Relaxed structures: Pm-3m Cu3Au(100) on Fm-3m HfN(100)

4 cells of Cu3Au(100) on 5 of HfN(100), with [001] along [01-3]; the film is strained by −4.2% and −4.2% in the plane and +5.0% along its normal. The learned potential PET-MAD placed the film on the substrate, for up to three pairs of terminations. DFT then relaxed up to 6 Å on each side of the interface, with the rest of the substrate held and the rest of the film rigid, and the same atoms of each slab alone.

The interface (16 Au, 48 Cu, 30 Hf and 30 N atoms), relaxed in r2SCAN+rVV10:
124
Lattice="3.192 6.3839 0 -6.3839 3.192 0 0 0 40.96" pbc="T T F"
N -6.377 3.192 6.675
N -3.185 3.192 6.675
N 0.007 3.192 6.675
N -3.185 6.384 6.675
N 0.007 6.384 6.675
Hf -1.591 1.596 6.876
Hf -4.783 4.788 6.876
Hf -1.591 4.788 6.876
Hf 1.601 4.788 6.876
Hf -1.591 7.98 6.876
N -1.592 1.595 9.014
Hf -6.382 3.191 9.036
Hf -3.19 3.191 9.036
Hf 0.002 3.191 9.036
N -4.784 4.787 9.014
N -1.592 4.787 9.014
N 1.6 4.787 9.014
Hf -3.19 6.383 9.036
Hf 0.002 6.383 9.036
N -1.592 7.979 9.014
N 0 0 11.287
Hf -1.596 1.596 11.287
N -3.192 3.192 11.287
N 0 3.192 11.287
Hf -4.788 4.788 11.287
Hf -1.596 4.788 11.287
Hf 1.596 4.788 11.287
N -3.192 6.384 11.287
N 0 6.384 11.287
Hf -1.596 7.98 11.287
N -1.594 1.598 13.528
N -4.79 4.79 13.528
N -1.594 4.786 13.528
N 1.594 4.786 13.528
N -1.596 7.98 13.508
Hf -3.192 3.194 13.569
Hf 0 3.192 13.572
Hf -3.192 6.382 13.569
Hf 0.002 6.384 13.569
Hf 3.19 6.384 13.569
Hf -1.595 1.595 15.809
Hf -4.788 4.789 15.809
Hf -1.597 4.786 15.809
Hf 1.594 4.788 15.809
Hf -1.596 7.979 15.782
N -0.001 0.002 15.89
N -3.189 3.192 15.89
N 0 3.192 15.906
N -3.195 6.383 15.89
N 0.001 6.381 15.89
N -1.596 7.979 17.944
N -1.571 1.597 17.998
N -4.789 4.813 17.998
N -1.595 4.762 17.998
N 1.57 4.786 17.998
Hf -3.214 3.163 18.185
Hf 0 3.191 18.238
Hf -3.171 6.411 18.184
Hf -0.028 6.405 18.184
Hf -3.164 9.553 18.184
Cu -1.522 1.384 20.109
Cu -1.805 4.713 20.109
Cu -4.578 4.86 20.109
Cu 1.521 4.999 20.109
Cu -3.491 2.8 20.786
Cu -0.392 6.684 20.785
Cu -2.893 6.774 20.785
Cu -2.8 9.274 20.785
Au 0.001 3.19 21.157
Au -3.19 4.789 22.521
Au 1.597 6.385 22.521
Cu -2.041 2.476 22.673
Cu -5.665 4.34 22.672
Cu -0.714 5.232 22.672
Cu -4.341 7.101 22.672
Au -1.596 7.978 22.697
Cu -4.001 3.228 24.538
Cu -2.381 6.347 24.54
Cu 0.038 7.194 24.539
Cu -3.228 8.766 24.539
Cu -0.76 1.591 24.586
Cu -1.599 3.954 24.586
Cu 0.764 4.793 24.586
Cu -4.782 5.621 24.586
Cu -2.393 2.394 26.538
Au 0.001 3.192 26.538
Cu -5.585 3.99 26.538
Au -3.191 4.788 26.538
Cu -0.797 5.586 26.538
Au 1.597 6.384 26.538
Cu -3.989 7.182 26.538
Au -1.595 7.98 26.538
Cu -0.797 1.596 28.494
Cu -3.989 3.192 28.494
Cu -1.595 3.99 28.494
Cu 0.799 4.788 28.494
Cu -4.787 5.586 28.494
Cu -2.393 6.384 28.494
Cu 0.001 7.182 28.494
Cu -3.191 8.778 28.494
Cu -2.392 2.393 30.438
Au 0.003 3.191 30.43
Cu -5.584 3.99 30.438
Au -3.189 4.787 30.43
Cu -0.796 5.585 30.438
Au 1.599 6.383 30.43
Cu -3.988 7.181 30.438
Au -1.593 7.979 30.43
Cu -0.798 1.595 32.381
Cu -3.99 3.191 32.381
Cu -1.594 3.989 32.381
Cu 0.797 4.787 32.381
Cu -4.786 5.585 32.381
Cu -2.394 6.383 32.381
Cu 0.002 7.181 32.381
Cu -3.19 8.777 32.381
Cu -2.393 2.393 34.199
Cu -5.585 3.989 34.199
Cu -0.797 5.585 34.199
Cu -3.989 7.181 34.199
Au 0.001 3.192 34.368
Au -3.191 4.787 34.368
Au 1.597 6.383 34.368
Au -1.595 7.979 34.368

The strained slab of Pm-3m Cu3Au(100) alone (16 Au and 48 Cu atoms), relaxed in r2SCAN+rVV10:
64
Lattice="3.192 6.3839 0 -6.3839 3.192 0 0 0 26.88" pbc="T T F"
Cu -0.408 1.398 6.526
Cu -4.378 3.383 6.526
Cu -1.79 3.596 6.525
Cu 0.41 4.979 6.526
Cu -4.593 5.971 6.527
Cu -2.004 6.186 6.526
Cu 0.195 7.566 6.527
Cu -3.386 8.384 6.525
Au 0 3.19 8.444
Au -3.189 4.785 8.444
Au 1.599 6.381 8.444
Au -1.596 7.978 8.444
Cu -2.393 2.39 8.623
Cu -5.583 3.989 8.623
Cu -0.795 5.585 8.623
Cu -3.989 7.178 8.623
Cu -0.793 1.593 10.476
Cu -3.991 3.192 10.476
Cu -1.595 3.985 10.476
Cu 0.797 4.788 10.476
Cu -4.784 5.587 10.476
Cu -2.389 6.381 10.476
Cu 0.004 7.183 10.476
Cu -3.191 8.773 10.476
Cu -2.391 2.393 12.46
Au 0.003 3.191 12.46
Cu -5.583 3.989 12.46
Au -3.189 4.787 12.46
Cu -0.795 5.585 12.46
Au 1.599 6.383 12.46
Cu -3.987 7.181 12.46
Au -1.593 7.979 12.46
Cu -0.795 1.595 14.415
Cu -3.987 3.191 14.415
Cu -1.593 3.989 14.415
Cu 0.801 4.787 14.415
Cu -4.785 5.585 14.415
Cu -2.391 6.383 14.415
Cu 0.003 7.181 14.415
Cu -3.189 8.777 14.415
Cu -2.39 2.393 16.36
Au 0.005 3.19 16.352
Cu -5.582 3.989 16.36
Au -3.187 4.786 16.352
Cu -0.794 5.585 16.36
Au 1.601 6.382 16.352
Cu -3.986 7.181 16.36
Au -1.591 7.978 16.352
Cu -0.797 1.594 18.303
Cu -3.989 3.19 18.303
Cu -1.593 3.988 18.303
Cu 0.799 4.786 18.303
Cu -4.784 5.584 18.303
Cu -2.393 6.382 18.303
Cu 0.004 7.18 18.303
Cu -3.188 8.776 18.303
Cu -2.392 2.392 20.121
Cu -5.583 3.988 20.121
Cu -0.795 5.584 20.121
Cu -3.987 7.18 20.121
Au 0.002 3.191 20.29
Au -3.189 4.787 20.29
Au 1.598 6.383 20.29
Au -1.594 7.979 20.29

The interface (16 Au, 48 Cu, 30 Hf and 30 N atoms), relaxed in r2SCAN+rVV10:
124
Lattice="3.192 6.3839 0 -6.3839 3.192 0 0 0 40.96" pbc="T T F"
N -6.377 3.192 6.628
N -3.185 3.192 6.628
N 0.007 3.192 6.628
N -3.185 6.384 6.628
N 0.007 6.384 6.628
Hf -1.591 1.596 6.829
Hf -4.783 4.788 6.829
Hf -1.591 4.788 6.829
Hf 1.601 4.788 6.829
Hf -1.591 7.98 6.829
N -1.592 1.595 8.967
Hf -6.382 3.191 8.989
Hf -3.19 3.191 8.989
Hf 0.002 3.191 8.989
N -4.784 4.787 8.967
N -1.592 4.787 8.967
N 1.6 4.787 8.967
Hf -3.19 6.383 8.989
Hf 0.002 6.383 8.989
N -1.592 7.979 8.967
N 0 0 11.24
Hf -1.596 1.596 11.24
N -3.192 3.192 11.24
N 0 3.192 11.24
Hf -4.788 4.788 11.24
Hf -1.596 4.788 11.24
Hf 1.596 4.788 11.24
N -3.192 6.384 11.24
N 0 6.384 11.24
Hf -1.596 7.98 11.24
N -1.597 1.596 13.483
Hf -3.193 3.193 13.532
Hf 0.001 3.192 13.532
N -4.789 4.789 13.466
N -1.598 4.787 13.466
N 1.596 4.788 13.466
Hf -3.192 6.384 13.524
Hf -0.002 6.384 13.532
Hf 3.191 6.382 13.532
N -1.597 7.979 13.466
Hf -1.598 1.595 15.774
Hf -4.785 4.793 15.758
Hf -1.602 4.793 15.758
Hf 1.6 4.783 15.758
Hf -1.602 7.975 15.758
N -0.003 0.001 15.858
N -3.192 3.191 15.856
N -0.002 3.19 15.857
N -3.193 6.383 15.861
N 0 6.385 15.857
N -4.775 4.786 17.917
N -1.595 4.801 17.919
N 1.593 4.772 17.917
N -1.613 7.982 17.919
N -1.598 1.596 17.964
Hf -3.217 3.187 18.149
Hf -0.006 3.213 18.149
Hf -6.364 3.198 18.152
Hf -3.192 6.383 18.232
Hf 0.004 6.36 18.152
Cu -1.613 1.59 20.107
Au 0.752 2.396 20.743
Au -2.443 3.948 20.749
Au 2.365 5.596 20.735
Au -0.792 7.164 20.741
Cu -4.827 3.177 20.832
Cu -0.039 4.774 20.831
Cu -3.212 6.374 20.98
Cu -0.047 0.795 22.703
Cu -3.215 2.37 22.714
Cu -0.841 3.165 22.708
Cu 0.774 6.38 22.709
Cu 1.554 3.986 22.752
Cu -4.033 4.764 22.756
Cu -1.617 5.563 22.754
Cu -2.418 7.979 22.751
Cu -1.63 1.581 24.665
Au 0.751 2.377 24.692
Cu -4.822 3.178 24.69
Au -2.425 3.964 24.694
Cu -0.033 4.774 24.69
Au 2.358 5.584 24.692
Cu -3.227 6.37 24.713
Au -0.821 7.17 24.694
Cu -0.035 0.784 26.663
Cu -3.227 2.38 26.663
Cu -0.833 3.178 26.663
Cu 1.561 3.976 26.663
Cu -4.025 4.774 26.663
Cu -1.631 5.572 26.663
Cu 0.763 6.37 26.663
Cu -2.429 7.966 26.663
Cu -1.631 1.582 28.618
Au 0.763 2.38 28.618
Cu -4.823 3.178 28.618
Au -2.429 3.976 28.618
Cu -0.035 4.774 28.618
Au 2.359 5.572 28.618
Cu -3.227 6.37 28.618
Au -0.833 7.168 28.618
Cu -0.041 0.786 30.563
Cu -3.233 2.382 30.563
Cu -0.835 3.177 30.562
Cu 1.555 3.978 30.563
Cu -4.027 4.773 30.562
Cu -1.637 5.574 30.563
Cu 0.761 6.369 30.562
Cu -2.431 7.965 30.562
Cu -1.631 1.581 32.525
Au 0.765 2.38 32.511
Cu -4.823 3.177 32.525
Au -2.427 3.976 32.511
Cu -0.035 4.773 32.525
Au 2.361 5.572 32.511
Cu -3.227 6.369 32.525
Au -0.831 7.168 32.511
Cu -0.035 0.782 34.438
Cu -3.227 2.378 34.438
Cu -0.833 3.175 34.438
Cu 1.561 3.974 34.438
Cu -4.025 4.771 34.438
Cu -1.631 5.57 34.438
Cu 0.763 6.367 34.438
Cu -2.429 7.963 34.438

The strained slab of Pm-3m Cu3Au(100) alone (16 Au and 48 Cu atoms), relaxed in r2SCAN+rVV10:
64
Lattice="3.192 6.3839 0 -6.3839 3.192 0 0 0 26.88" pbc="T T F"
Au 0.76 2.379 6.554
Au -2.432 3.975 6.554
Au 2.356 5.571 6.554
Au -0.836 7.167 6.554
Cu -1.634 1.581 6.692
Cu -4.826 3.177 6.692
Cu -0.038 4.773 6.692
Cu -3.23 6.369 6.692
Cu -0.038 0.783 8.541
Cu -3.23 2.379 8.541
Cu -0.836 3.177 8.541
Cu 1.558 3.975 8.541
Cu -4.028 4.773 8.541
Cu -1.634 5.571 8.541
Cu 0.76 6.369 8.541
Cu -2.432 7.965 8.541
Cu -1.634 1.581 10.498
Au 0.76 2.379 10.51
Cu -4.826 3.177 10.498
Au -2.432 3.975 10.51
Cu -0.038 4.773 10.498
Au 2.356 5.571 10.51
Cu -3.23 6.369 10.498
Au -0.836 7.167 10.51
Cu -0.038 0.783 12.486
Cu -3.23 2.379 12.486
Cu -0.836 3.177 12.486
Cu 1.558 3.975 12.486
Cu -4.028 4.773 12.486
Cu -1.634 5.571 12.486
Cu 0.76 6.369 12.486
Cu -2.432 7.965 12.486
Cu -1.634 1.581 14.441
Au 0.76 2.379 14.441
Cu -4.826 3.177 14.441
Au -2.432 3.975 14.441
Cu -0.038 4.773 14.441
Au 2.356 5.571 14.441
Cu -3.23 6.369 14.441
Au -0.836 7.167 14.441
Cu -0.044 0.785 16.386
Cu -3.236 2.381 16.386
Cu -0.839 3.176 16.385
Cu 1.552 3.977 16.386
Cu -4.031 4.772 16.385
Cu -1.64 5.573 16.386
Cu 0.757 6.368 16.385
Cu -2.435 7.964 16.385
Cu -1.634 1.58 18.348
Au 0.762 2.379 18.335
Cu -4.826 3.176 18.348
Au -2.43 3.975 18.335
Cu -0.038 4.772 18.348
Au 2.358 5.571 18.335
Cu -3.23 6.368 18.348
Au -0.834 7.167 18.335
Cu -0.038 0.781 20.261
Cu -3.23 2.377 20.261
Cu -0.836 3.174 20.261
Cu 1.558 3.973 20.261
Cu -4.028 4.77 20.261
Cu -1.634 5.569 20.261
Cu 0.76 6.366 20.261
Cu -2.432 7.962 20.261
